Relaxed point defects in ScPO4 (I41/amd)

Each is one defect in a periodic cell, named by the atoms that it adds and removes. Nearby atoms may have rearranged, and its site needn't be the most stable one. Unless it was free, the lattice is the bulk crystal's, which may come from another functional.

One interstitial Fe atom (FeO64P16Sc16, charge +4, atomic moments summing to 3.9 μB), loosely relaxed in r2SCAN:
97
Lattice="6.5904 -6.5904 5.7934 6.5904 6.5904 5.7934 -6.5904 -6.5904 5.7934" pbc="T T T"
Fe 1.668 0.074 1.492
O -1.176 -1.672 2.629
O 1.207 -1.495 2.605
P -0.016 -1.609 3.623
Sc 3.435 1.709 3.734
O 3.319 -2.861 4.143
O 3.324 -0.479 4.058
O 0.087 -2.812 4.54
O -0.019 -0.414 4.568
Sc 0.055 -4.952 5.055
P 3.303 -1.631 5.087
O -2.085 -4.849 5.49
O 2.106 1.635 5.49
O 4.479 -4.962 5.569
O 2.113 -4.944 5.57
O 4.49 1.672 5.566
O -4.518 -5.036 5.782
O 2.109 -1.62 6.036
O 4.486 -1.62 6.052
Sc 6.348 4.721 6.418
P 3.29 -4.936 6.549
P -3.171 -4.805 6.505
Sc 0.003 -1.66 6.53
Sc 6.588 -1.601 6.529
P 3.267 1.652 6.505
O 6.447 -6.161 6.973
O -0.014 -6.129 6.978
O 0.006 -3.757 6.988
O 6.478 -3.744 6.959
O 6.577 0.445 6.994
O 6.642 2.805 6.999
O -3.148 -6.129 7.465
O 3.318 -6.12 7.523
O -3.188 -3.729 7.545
O 3.306 -3.749 7.524
O 3.266 0.472 7.478
O 3.25 2.843 7.47
P 6.443 -4.869 7.933
Sc 3.264 -8.221 7.988
P 0.015 -4.946 7.951
Sc 3.28 -1.639 7.956
P 6.598 1.615 7.975
Sc -3.05 -8.477 8.1
O 1.228 -8.222 8.448
O -1.197 -1.65 8.441
O 7.752 -1.665 8.43
O -1.112 -8.263 8.457
O 5.368 -1.691 8.473
O 1.181 -1.624 8.45
O 7.859 -5.151 8.587
O -1.172 -4.969 8.936
O 1.189 -4.954 8.935
O 7.779 1.6 8.949
O 5.405 1.657 8.926
O 5.423 -4.902 9.009
Sc 3.329 1.677 9.315
P 0.072 -8.239 9.438
Sc 3.233 -4.952 9.444
P 6.575 -1.676 9.418
P -0.012 -1.642 9.405
Sc 9.852 1.599 9.444
O 3.26 -9.448 9.911
O 3.312 -7.061 9.896
O 9.83 -2.833 9.894
O 9.855 -0.462 9.893
O 3.331 -0.393 9.926
O 3.146 -2.79 10
O 0.049 -9.425 10.401
O 0.03 -7.055 10.396
O -0.01 -2.86 10.365
O 6.629 -2.888 10.37
O -0.038 -0.48 10.414
O 6.561 -0.493 10.398
Sc -0.1 -11.487 10.752
P 3.303 -8.245 10.872
Sc 0.028 -4.991 10.857
P 3.307 -1.57 10.88
P 9.814 -1.644 10.855
Sc 6.535 -4.941 10.999
O 2.095 -4.995 11.344
O 4.464 -4.923 11.356
O 4.504 -8.258 11.823
O 10.998 -1.668 11.834
O 8.656 -1.623 11.843
O 2.124 -8.247 11.857
O 4.452 -1.665 11.882
O 2.067 -1.393 11.911
P 3.275 -4.975 12.316
Sc 6.625 -1.634 12.305
O 6.591 -6.126 12.813
O 6.612 -3.752 12.813
O 3.308 -6.139 13.299
O 3.226 -3.78 13.284
Sc 3.292 -8.189 13.758
P 6.596 -4.941 13.781
O 5.384 -4.915 14.728
O 7.767 -4.954 14.779

One interstitial Fe atom (FeO64P16Sc16, atomic moments summing to 2 μB), loosely relaxed in r2SCAN:
97
Lattice="6.5904 -6.5904 5.7934 6.5904 6.5904 5.7934 -6.5904 -6.5904 5.7934" pbc="T T T"
O 1.272 -2.043 2.413
O -1.148 -1.613 2.625
Fe 1.553 -0.221 2.891
P 0.04 -1.485 3.639
Sc 3.359 1.702 3.645
O 3.332 -2.851 4.106
O 3.303 -0.457 4.084
O 0.068 -2.73 4.594
O -0.328 -0.405 4.794
Sc 0.009 -4.866 5.038
P 3.301 -1.659 5.061
O -4.487 -4.938 5.544
O 2.108 -4.945 5.522
O 2.094 1.645 5.53
O 4.47 1.639 5.534
O -2.108 -4.953 5.561
O 4.482 -4.968 5.55
O 2.113 -1.626 6.025
O 4.486 -1.622 6.031
P -3.303 -4.946 6.513
P 3.285 -4.945 6.507
Sc -0.037 -1.622 6.51
Sc 6.588 -1.621 6.505
P 3.28 1.651 6.507
Sc 6.604 4.864 6.5
O 6.516 2.786 6.927
O 0.018 -6.114 6.972
O 6.602 -6.094 7.008
O 0.003 -3.744 6.978
O 6.54 -3.713 6.97
O 6.575 0.442 7.001
O -3.327 -6.155 7.481
O 3.273 -6.122 7.492
O -3.31 -3.78 7.506
O 3.28 -3.748 7.46
O 3.28 0.472 7.484
O 3.291 2.842 7.469
Sc -3.206 -8.383 7.881
P 0.009 -4.932 7.943
P 6.51 -4.875 7.946
Sc 3.295 -1.64 7.943
P 6.573 1.646 7.948
Sc 3.349 -8.232 7.974
O -1.145 -8.225 8.419
O 1.224 -8.225 8.444
O 7.782 -1.652 8.431
O -1.188 -1.637 8.447
O 1.192 -1.636 8.442
O 5.409 -1.636 8.434
O -1.179 -4.941 8.915
O 1.187 -4.927 8.925
O 5.354 -4.896 8.924
O 7.732 -4.876 8.93
O 5.402 1.674 8.94
O 7.771 1.668 8.902
P 0.03 -8.23 9.401
Sc 3.266 -4.947 9.404
P 0.005 -1.635 9.41
P 6.596 -1.629 9.406
Sc 9.877 1.633 9.41
Sc 3.299 1.654 9.403
O 3.323 -2.837 9.837
O 3.308 -9.435 9.877
O 3.312 -7.063 9.913
O 9.896 -2.819 9.895
O 3.342 -0.451 9.851
O 9.884 -0.453 9.883
O 0.003 -9.412 10.376
O 0.011 -7.04 10.372
O -0.005 -2.839 10.366
O 6.599 -2.816 10.381
O 0.009 -0.453 10.386
O 6.609 -0.434 10.366
Sc -0.004 -11.524 10.848
Sc -0.009 -4.952 10.848
P 3.329 -1.649 10.806
P 3.288 -8.263 10.868
Sc 6.53 -4.921 10.932
P 9.892 -1.63 10.864
O 2.09 -4.957 11.338
O 4.456 -4.944 11.319
O 2.081 -8.262 11.815
O 4.516 -1.669 11.781
O 2.139 -1.648 11.752
O 8.709 -1.636 11.833
O 11.081 -1.631 11.828
O 4.436 -8.326 11.88
P 3.284 -4.991 12.296
Sc 6.626 -1.614 12.294
O 6.6 -6.099 12.839
O 6.576 -3.73 12.802
O 3.289 -6.179 13.258
O 3.329 -3.827 13.281
Sc 3.287 -8.256 13.755
P 6.591 -4.908 13.787
O 5.403 -4.918 14.756
O 7.781 -4.894 14.752

One interstitial Fe atom (FeO64P16Sc16, charge -2), loosely relaxed in r2SCAN:
97
Lattice="6.5904 -6.5904 5.7934 6.5904 6.5904 5.7934 -6.5904 -6.5904 5.7934" pbc="T T T"
Fe 1.633 0.165 1.438
O -1.179 -1.615 2.629
O 1.191 -1.633 2.62
P -0.003 -1.638 3.601
Sc 3.263 1.613 3.596
O 3.289 -2.874 4.118
O 3.292 -0.502 4.196
O -0.011 -2.842 4.555
O 0.058 -0.476 4.594
Sc -0.14 -4.957 5.098
P 3.297 -1.707 5.114
O 4.426 -4.922 5.497
O 4.494 1.628 5.549
O -2.301 -5.083 5.551
O 2.057 -4.942 5.578
O 2.102 1.585 5.629
O 2.11 -1.73 6.082
O 4.484 -1.721 6.081
Sc 6.507 4.922 6.433
P -3.642 -4.994 6.452
P 3.279 -4.95 6.503
Sc 6.597 -1.752 6.54
Sc -0.007 -1.66 6.489
P 3.319 1.613 6.532
O 6.348 -6.226 6.752
O -0.02 -6.147 7.007
O -0.055 -3.784 6.967
O 6.642 -3.801 7.009
O 6.593 0.421 7.013
O 6.57 2.8 6.995
O 3.299 -6.147 7.466
O -3.369 -3.802 7.47
O 3.332 -3.782 7.508
O 3.357 0.427 7.503
O 3.327 2.821 7.484
O -3.083 -6.224 7.723
Sc 3.31 -8.235 7.945
Sc -3.229 -8.26 8.041
P 0 -4.951 7.972
P 6.916 -4.996 8.023
Sc 3.286 -1.659 7.987
P 6.588 1.619 7.971
O -1.152 -8.253 8.445
O -1.208 -1.722 8.394
O 1.17 -1.734 8.39
O 1.209 -8.267 8.463
O 7.749 -1.669 8.483
O 5.38 -1.636 8.453
O 5.576 -5.08 8.925
O 1.222 -4.943 8.897
O 5.401 1.632 8.95
O 7.771 1.64 8.942
O -1.149 -4.928 8.976
O 7.801 -4.423 9.243
P 0.018 -8.257 9.43
Sc 3.419 -4.956 9.376
P -0.018 -1.71 9.357
P 6.549 -1.629 9.44
Sc 9.866 1.615 9.408
Sc 3.271 1.699 9.419
O 3.437 -9.341 9.797
O 3.29 -7.007 9.889
O 3.291 -2.843 9.918
O 9.913 -2.844 9.878
O 3.217 -0.475 9.881
O 9.854 -0.475 9.876
O -0.009 -0.507 10.277
O -0.048 -9.436 10.389
O 0.015 -7.067 10.393
O -0.011 -2.876 10.353
O 6.581 -0.418 10.38
O 6.434 -2.753 10.47
P 3.32 -8.218 10.829
Sc 6.599 -4.894 10.85
P 9.85 -1.665 10.838
Sc 0.019 -11.573 10.884
Sc 0.007 -4.976 10.861
P 3.283 -1.639 10.872
O 2.07 -11.001 11.026
O 4.469 -4.957 11.319
O 2.099 -4.949 11.327
O 2.118 -8.259 11.783
O 4.489 -8.228 11.818
O 8.66 -1.675 11.807
O 11.022 -1.666 11.822
O 4.458 -1.614 11.845
O 2.09 -1.639 11.855
P 3.283 -4.971 12.298
Sc 6.561 -1.646 12.322
O 6.515 -6.165 12.764
O 6.544 -3.769 12.786
O 3.276 -6.169 13.255
O 3.302 -3.79 13.275
Sc 3.27 -8.343 13.727
P 6.552 -4.979 13.735
O 7.769 -5.007 14.639
O 5.379 -4.966 14.721

One interstitial Fe atom (FeO64P16Sc16, charge -1, atomic moments summing to 1 μB), loosely relaxed in r2SCAN:
97
Lattice="6.5904 -6.5904 5.7934 6.5904 6.5904 5.7934 -6.5904 -6.5904 5.7934" pbc="T T T"
O 1.29 -2.12 2.405
O -1.146 -1.615 2.648
Fe 1.549 -0.262 2.802
Sc 3.323 1.663 3.642
P 0.062 -1.403 3.67
O 3.325 -2.856 4.122
O 3.328 -0.462 4.083
O 0.073 -2.7 4.612
Sc 0.011 -4.824 5.033
P 3.296 -1.653 5.06
O 2.104 -4.952 5.525
O 4.476 -4.959 5.542
O -4.484 -4.937 5.538
O 2.094 1.647 5.543
O 4.468 1.635 5.534
O -2.107 -4.935 5.56
O 2.111 -1.604 6.03
O 4.483 -1.626 6.037
P -3.304 -4.939 6.512
P 3.285 -4.945 6.504
Sc -0.057 -1.621 6.51
Sc 6.58 -1.622 6.504
P 3.284 1.653 6.509
Sc 6.655 4.878 6.57
O 6.501 2.772 6.922
O 0.012 -6.112 6.972
O 6.581 -6.07 6.961
O 0.003 -3.744 6.983
O 6.551 -3.704 6.981
O 6.573 0.436 7.005
O -3.319 -6.149 7.47
O 3.282 -6.12 7.491
O -3.33 -3.779 7.51
O 3.277 -3.749 7.456
O 3.288 0.477 7.489
O 3.3 2.843 7.473
Sc -3.261 -8.362 7.872
P 0.005 -4.935 7.946
P 6.52 -4.885 7.941
Sc 3.29 -1.638 7.933
P 6.571 1.644 7.949
Sc 3.386 -8.231 7.981
O -1.145 -8.23 8.412
O 1.229 -8.22 8.449
O 1.196 -1.644 8.444
O 5.413 -1.631 8.433
O 7.783 -1.642 8.431
O -1.189 -1.641 8.457
O -1.182 -4.937 8.917
O 1.188 -4.932 8.924
O 5.36 -4.907 8.918
O 7.737 -4.898 8.923
O 5.402 1.677 8.945
O 7.772 1.661 8.901
P 0.025 -8.225 9.396
Sc 3.275 -4.947 9.407
P 0.011 -1.635 9.418
P 6.599 -1.627 9.409
Sc 9.878 1.643 9.404
Sc 3.3 1.654 9.404
O 3.347 -2.838 9.816
O 3.354 -0.451 9.839
O 3.297 -9.437 9.881
O 3.311 -7.064 9.929
O 9.889 -2.824 9.9
O 9.89 -0.452 9.887
O -0.003 -9.406 10.376
O 0.001 -7.035 10.369
O 0.003 -2.836 10.371
O 6.607 -2.819 10.373
O 0.02 -0.44 10.371
O 6.61 -0.43 10.366
O 6.134 -6.999 10.647
Sc -0.006 -11.523 10.849
Sc -0.015 -4.938 10.846
P 3.348 -1.653 10.792
P 3.275 -8.27 10.876
Sc 6.548 -4.965 10.909
P 9.9 -1.634 10.869
O 2.092 -4.957 11.337
O 4.458 -4.93 11.316
O 2.149 -1.668 11.715
O 2.062 -8.258 11.811
O 4.531 -1.668 11.765
O 8.715 -1.632 11.838
O 11.088 -1.634 11.83
O 4.404 -8.364 11.906
P 3.289 -4.99 12.295
Sc 6.626 -1.618 12.293
O 6.584 -3.733 12.791
O 6.612 -6.102 12.852
O 3.296 -6.186 13.25
O 3.335 -3.835 13.284
Sc 3.283 -8.263 13.769
P 6.597 -4.901 13.783
O 5.407 -4.909 14.751
O 7.785 -4.877 14.751

One interstitial Fe atom (FeO64P16Sc16, charge +3, atomic moments summing to 4.8 μB), loosely relaxed in r2SCAN:
97
Lattice="6.5904 -6.5904 5.7934 6.5904 6.5904 5.7934 -6.5904 -6.5904 5.7934" pbc="T T T"
Fe 1.643 0.033 1.472
O -1.197 -1.699 2.618
O 1.181 -1.512 2.585
P -0.035 -1.626 3.608
Sc 3.399 1.686 3.694
O 3.306 -0.49 4.042
O 3.297 -2.865 4.115
O 0.074 -2.823 4.532
O -0.044 -0.431 4.551
Sc 0.031 -4.957 5.048
P 3.29 -1.644 5.067
O -2.105 -4.856 5.471
O 4.449 -4.948 5.525
O 2.105 1.619 5.489
O 2.089 -4.962 5.555
O 4.483 1.656 5.551
O -4.523 -5.09 5.795
O 2.098 -1.63 6.022
O 4.474 -1.634 6.032
Sc 6.343 4.718 6.412
P -3.169 -4.855 6.524
P 3.276 -4.946 6.523
Sc -0.005 -1.658 6.521
Sc 6.583 -1.619 6.52
P 3.269 1.637 6.498
O -0.041 -6.131 6.98
O 6.382 -6.117 6.981
O -0.006 -3.759 6.983
O 6.476 -3.726 6.958
O 6.573 0.437 6.98
O 6.626 2.795 6.984
O -3.095 -6.116 7.492
O 3.318 -6.13 7.495
O 3.287 -3.757 7.492
O -3.201 -3.727 7.518
O 3.269 0.457 7.474
O 3.249 2.826 7.465
P 6.441 -4.855 7.947
Sc 3.258 -8.234 7.975
P 0.004 -4.946 7.952
Sc 3.282 -1.656 7.954
P 6.589 1.605 7.96
Sc -3.053 -8.474 8.058
O -1.118 -8.28 8.446
O 1.221 -8.227 8.436
O 7.752 -1.659 8.423
O -1.198 -1.644 8.44
O 1.179 -1.628 8.446
O 5.371 -1.678 8.458
O 7.799 -5.091 8.682
O 1.192 -4.963 8.919
O 5.396 1.645 8.912
O 7.769 1.602 8.933
O -1.167 -4.945 8.952
O 5.381 -4.861 9.002
Sc 3.315 1.65 9.328
P 0.065 -8.251 9.426
Sc 3.246 -4.955 9.426
P 6.574 -1.667 9.408
P -0.012 -1.646 9.403
Sc 9.85 1.595 9.427
O 3.246 -9.459 9.9
O 3.309 -7.073 9.881
O 3.19 -2.819 9.948
O 9.821 -2.845 9.88
O 9.85 -0.473 9.884
O 3.319 -0.43 9.925
O 0.048 -9.436 10.388
O 0.02 -7.064 10.382
O -0.013 -2.864 10.359
O 6.623 -2.87 10.367
O -0.033 -0.49 10.423
O 6.56 -0.484 10.387
Sc -0.111 -11.5 10.782
Sc 0.023 -4.995 10.842
P 9.807 -1.659 10.841
P 3.294 -8.257 10.86
Sc 6.554 -4.94 10.941
P 3.304 -1.621 10.872
O 2.1 -4.994 11.335
O 4.473 -4.945 11.354
O 4.496 -8.267 11.811
O 2.114 -8.25 11.843
O 10.992 -1.689 11.819
O 8.651 -1.636 11.832
O 4.473 -1.702 11.856
O 2.093 -1.501 11.898
P 3.281 -4.989 12.306
Sc 6.613 -1.644 12.291
O 6.598 -6.134 12.793
O 6.621 -3.764 12.8
O 3.298 -6.156 13.288
O 3.243 -3.799 13.283
Sc 3.284 -8.212 13.746
P 6.599 -4.953 13.769
O 5.388 -4.934 14.717
O 7.765 -4.971 14.776

One interstitial Fe atom (FeO168P42Sc42, charge +1, atomic moments summing to 2.9 μB), loosely relaxed in r2SCAN:
253
Lattice="0 13.1808 5.7934 13.1808 6.5904 0 3.2952 3.2952 -14.4835" pbc="T T T"
P 6.717 5.028 -13.764
O 16.191 10.397 -13.263
O 6.658 6.176 -12.771
O 13.171 10.359 -12.791
P 3.163 5.027 -12.311
Sc 13.145 8.242 -12.311
Sc 6.587 8.275 -12.308
O 4.48 8.242 -11.844
O 8.689 8.245 -11.83
O 11.06 8.25 -11.836
O 15.287 14.832 -11.83
O 4.458 4.871 -11.477
O 8.683 11.538 -11.335
O 11.052 11.533 -11.339
O 15.241 11.656 -11.274
P 3.299 8.234 -10.867
P 9.877 8.247 -10.86
Sc 6.585 11.531 -10.867
Sc 6.663 4.971 -10.834
Sc 13.132 11.544 -10.848
O 6.584 7.053 -10.387
O 6.584 9.424 -10.384
O 13.173 9.43 -10.389
O 6.596 13.639 -10.395
O 13.168 13.646 -10.39
O 13.186 16.019 -10.389
O 3.255 2.838 -9.922
O 3.327 7.039 -9.903
O 9.887 7.058 -9.892
O 3.299 9.414 -9.889
O 9.876 9.432 -9.887
O 9.896 13.647 -9.891
O 9.889 16.021 -9.888
O 16.451 20.218 -9.914
Sc 3.272 4.94 -9.386
P 6.585 8.238 -9.411
P 13.172 8.243 -9.414
Sc 3.293 11.503 -9.424
Sc 9.873 11.537 -9.41
P 6.629 14.813 -9.419
P 13.186 14.832 -9.418
O 5.402 4.934 -8.977
O 7.773 4.942 -8.942
O 5.4 11.514 -8.939
O 7.77 11.519 -8.939
O 11.981 11.536 -8.932
O 14.355 11.53 -8.923
O 12.006 18.126 -8.942
O 14.375 18.13 -8.943
O 5.417 14.795 -8.452
O 14.377 14.819 -8.452
O 14.309 21.41 -8.451
O 5.4 8.233 -8.441
O 7.775 8.231 -8.447
O 11.989 8.247 -8.438
O 14.362 8.242 -8.446
O 7.805 14.784 -8.443
O 12.005 14.837 -8.441
P 6.575 4.937 -7.977
Sc 3.3 8.221 -7.964
Sc 9.883 8.244 -7.966
P 6.586 11.497 -7.967
P 13.167 11.535 -7.956
Sc 3.171 14.696 -8.01
Sc 9.918 14.833 -7.966
P 13.191 18.126 -7.967
O 3.292 3.748 -7.497
O 3.294 6.116 -7.495
O 9.884 6.134 -7.493
O 3.295 10.309 -7.488
O 9.876 10.351 -7.488
O 3.297 12.668 -7.499
O 9.883 12.723 -7.488
O 9.887 16.95 -7.489
O 9.901 19.319 -7.486
Fe 4.936 16.423 -7.272
O 6.568 6.122 -7.007
O 6.588 10.313 -6.998
O 13.164 10.348 -6.985
O 6.586 12.672 -6.983
O 13.17 12.723 -6.988
O 13.195 16.939 -7
O 6.864 16.988 -7.018
O 13.186 19.313 -6.996
P 3.289 4.932 -6.516
Sc 6.589 8.22 -6.517
Sc 13.175 8.244 -6.515
P 3.297 11.491 -6.515
P 9.881 11.536 -6.515
Sc 6.704 14.703 -6.474
Sc 13.199 14.832 -6.517
P 9.91 18.134 -6.515
O 2.113 8.224 -6.044
O 4.483 8.221 -6.04
O 8.696 8.237 -6.045
O 11.071 8.243 -6.037
O 4.462 14.807 -6.041
O 8.748 14.821 -6.036
O 11.107 14.835 -6.038
O 15.257 21.371 -6.043
O 2.1 4.935 -5.551
O 4.475 4.932 -5.548
O 4.483 11.507 -5.546
O 8.693 11.539 -5.543
O 11.065 11.534 -5.542
O 11.097 18.124 -5.548
O 15.293 18.103 -5.543
O 8.737 18.15 -5.519
Sc 6.583 4.937 -5.072
P 3.296 8.227 -5.069
P 9.881 8.24 -5.07
Sc 6.59 11.499 -5.058
Sc 13.17 11.542 -5.068
P 3.254 14.811 -5.069
P 9.929 14.832 -5.06
Sc 13.191 18.125 -5.067
O 6.581 7.04 -4.596
O 6.583 9.412 -4.597
O 13.193 9.431 -4.58
O 6.605 13.625 -4.575
O 13.187 13.648 -4.59
O 6.588 16.006 -4.622
O 13.194 16.021 -4.594
O 13.165 20.238 -4.593
O 3.288 2.829 -4.099
O 3.29 7.043 -4.096
O 9.879 7.056 -4.096
O 3.294 9.415 -4.098
O 9.875 9.426 -4.096
O 3.29 13.634 -4.096
O 9.913 13.647 -4.089
O 9.909 16.021 -4.096
Sc 3.283 4.945 -3.624
P 6.578 8.226 -3.624
P 13.189 8.243 -3.615
Sc 3.295 11.518 -3.615
Sc 9.88 11.536 -3.619
P 6.588 14.834 -3.625
P 13.186 14.836 -3.621
Sc 9.911 18.13 -3.612
O 7.76 4.947 -3.153
O 5.386 4.933 -3.147
O 1.178 4.954 -3.149
O 5.399 11.524 -3.148
O 7.772 11.521 -3.145
O 11.986 11.542 -3.148
O 12.002 18.131 -3.141
O 14.371 18.134 -3.14
O 5.391 8.231 -2.653
O 7.762 8.232 -2.651
O 5.396 14.837 -2.664
O 7.774 14.845 -2.655
O 1.179 1.647 -2.613
O 11.991 8.242 -2.649
O 12 14.841 -2.648
O 14.37 14.836 -2.645
P 6.576 4.944 -2.178
Sc 3.287 8.238 -2.173
Sc 9.853 8.245 -2.182
P 6.585 11.528 -2.173
P 13.173 11.548 -2.179
Sc 3.288 14.819 -2.17
Sc 9.89 14.835 -2.17
P 13.186 18.134 -2.167
O 3.252 3.752 -1.691
O 3.28 6.129 -1.702
O 9.85 6.133 -1.701
O 3.291 10.348 -1.693
O 9.874 10.354 -1.699
O 3.295 12.719 -1.696
O 9.876 12.726 -1.699
O 9.886 16.944 -1.699
O 6.584 3.758 -1.206
O 6.569 6.13 -1.206
O 6.581 10.345 -1.197
O 13.173 10.359 -1.207
O 6.584 12.721 -1.21
O 13.174 12.731 -1.204
O 6.572 16.933 -1.216
O 13.184 16.947 -1.195
O 13.181 19.321 -1.195
Sc 13.097 8.274 -0.756
P 3.275 4.947 -0.728
Sc 6.569 8.237 -0.727
P 3.292 11.534 -0.721
P 9.875 11.54 -0.727
Sc 6.593 14.825 -0.73
Sc 13.177 14.846 -0.729
P 9.882 18.129 -0.725
O 11.023 8.266 -0.275
O 2.105 14.827 -0.253
O 4.481 14.826 -0.251
O 8.698 14.834 -0.255
O 11.073 14.834 -0.252
O 2.099 8.244 -0.246
O 4.47 8.242 -0.249
O 8.662 8.238 -0.248
O 2.125 1.581 -0.115
O 4.466 4.949 0.24
O 8.656 4.945 0.243
O 8.691 11.539 0.247
O 11.063 11.542 0.245
O 8.691 18.128 0.241
O 2.095 4.949 0.252
O 2.105 11.538 0.252
O 4.478 11.536 0.252
O 11.066 18.131 0.25
Sc 6.567 4.949 0.721
P 3.285 8.249 0.723
P 9.849 8.248 0.719
Sc 6.588 11.534 0.722
Sc 13.166 11.574 0.715
P 3.292 14.826 0.716
P 9.885 14.834 0.718
Sc 13.175 18.134 0.724
O 6.568 7.054 1.202
O 6.573 9.429 1.203
O 13.106 9.473 1.181
O 6.597 13.641 1.187
O 13.178 13.656 1.195
O 6.595 16.014 1.186
O 13.177 16.03 1.208
O 13.192 20.238 1.211
O 3.286 7.062 1.696
O 3.287 9.433 1.696
O 9.859 9.432 1.691
O 3.289 13.644 1.699
O 9.885 13.647 1.691
O 9.887 16.019 1.691
P 6.57 8.241 2.171
Sc 3.296 11.534 2.163
Sc 9.879 11.541 2.169
P 6.596 14.827 2.157
P 13.178 14.838 2.171
Sc 9.872 18.128 2.165
O 7.775 11.542 2.645
O 1.188 11.549 2.663
O 5.403 11.539 2.654
O 11.989 18.149 2.652
O 1.183 8.238 3.144
O 5.408 14.825 3.124
O 7.781 14.83 3.134
O 11.992 14.824 3.143
P 6.594 11.539 3.621
Sc 3.309 14.834 3.587
Sc 9.89 14.83 3.611
P 13.175 18.134 3.622
O 3.327 12.728 4.128
O 9.85 16.94 4.085
O 13.177 19.305 4.622
Sc 6.631 14.841 5.05
P 9.833 18.124 5.056
O 4.523 14.954 5.477

One interstitial Co atom (CoO64P16Sc16, charge +3), loosely relaxed in r2SCAN:
97
Lattice="6.5904 -6.5904 5.7934 6.5904 6.5904 5.7934 -6.5904 -6.5904 5.7934" pbc="T T T"
Co 1.639 0.113 1.445
O -1.167 -1.675 2.621
O 1.231 -1.414 2.591
P 0.003 -1.581 3.6
Sc 3.403 1.666 3.696
O 3.293 -2.859 4.116
O 3.336 -0.482 4.089
O 0.134 -2.8 4.499
O -0.038 -0.409 4.573
Sc 0.036 -4.953 5.039
P 3.3 -1.653 5.083
O 4.446 -4.956 5.537
O -2.134 -4.889 5.476
O 2.099 1.626 5.479
O 4.483 1.666 5.546
O 2.088 -4.958 5.56
O -4.559 -5.17 5.905
O 2.107 -1.635 6.04
O 4.482 -1.665 6.053
Sc 6.398 4.773 6.418
P 3.271 -4.948 6.532
Sc 0.003 -1.66 6.513
Sc 6.581 -1.626 6.519
P 3.266 1.642 6.485
P -3.16 -4.904 6.561
O 6.457 -3.763 6.94
O 6.39 -6.181 6.958
O -0.034 -6.131 6.969
O -0.009 -3.764 6.966
O 6.566 0.445 6.981
O 6.642 2.813 6.99
O -3.111 -6.182 7.517
O 3.312 -6.132 7.505
O -3.177 -3.764 7.535
O 3.288 -3.764 7.509
O 3.27 0.46 7.459
O 3.245 2.828 7.457
P 0.007 -4.948 7.943
P 6.437 -4.903 7.913
Sc 3.266 -8.233 7.971
Sc 3.276 -1.66 7.96
P 6.598 1.619 7.956
Sc -3.12 -8.408 8.058
O -1.137 -8.279 8.444
O 1.21 -8.225 8.435
O -1.204 -1.664 8.421
O 7.749 -1.673 8.419
O 1.172 -1.635 8.434
O 5.368 -1.696 8.464
O 7.836 -5.17 8.569
O -1.168 -4.956 8.938
O 1.19 -4.957 8.915
O 7.774 1.591 8.935
O 5.405 1.662 8.915
O 5.412 -4.887 8.998
Sc 3.336 1.653 9.294
P 0.047 -8.251 9.422
Sc 3.243 -4.953 9.435
P -0.022 -1.653 9.39
P 6.574 -1.679 9.409
Sc 9.85 1.604 9.426
O 3.24 -9.474 9.899
O 3.31 -7.083 9.884
O 9.827 -2.848 9.88
O 9.858 -0.476 9.882
O 3.315 -0.409 9.901
O 3.142 -2.799 9.976
O 0.041 -9.439 10.387
O 0.011 -7.066 10.386
O -0.014 -2.858 10.358
O 6.629 -2.883 10.368
O -0.055 -0.482 10.387
O 6.559 -0.492 10.384
Sc -0.125 -11.516 10.778
Sc 0.02 -4.986 10.842
P 9.821 -1.661 10.846
P 3.295 -8.27 10.859
P 3.275 -1.581 10.875
Sc 6.534 -4.938 10.973
O 2.095 -5 11.333
O 4.464 -4.928 11.352
O 2.119 -8.265 11.849
O 4.501 -8.286 11.805
O 11.006 -1.689 11.823
O 8.658 -1.635 11.834
O 4.445 -1.675 11.854
O 2.048 -1.414 11.886
P 3.272 -4.973 12.312
Sc 6.604 -1.642 12.296
O 6.6 -6.131 12.809
O 6.624 -3.762 12.811
O 3.303 -6.147 13.287
O 3.228 -3.779 13.278
Sc 3.288 -8.217 13.75
P 6.603 -4.949 13.783
O 5.386 -4.926 14.722
O 7.77 -4.965 14.789
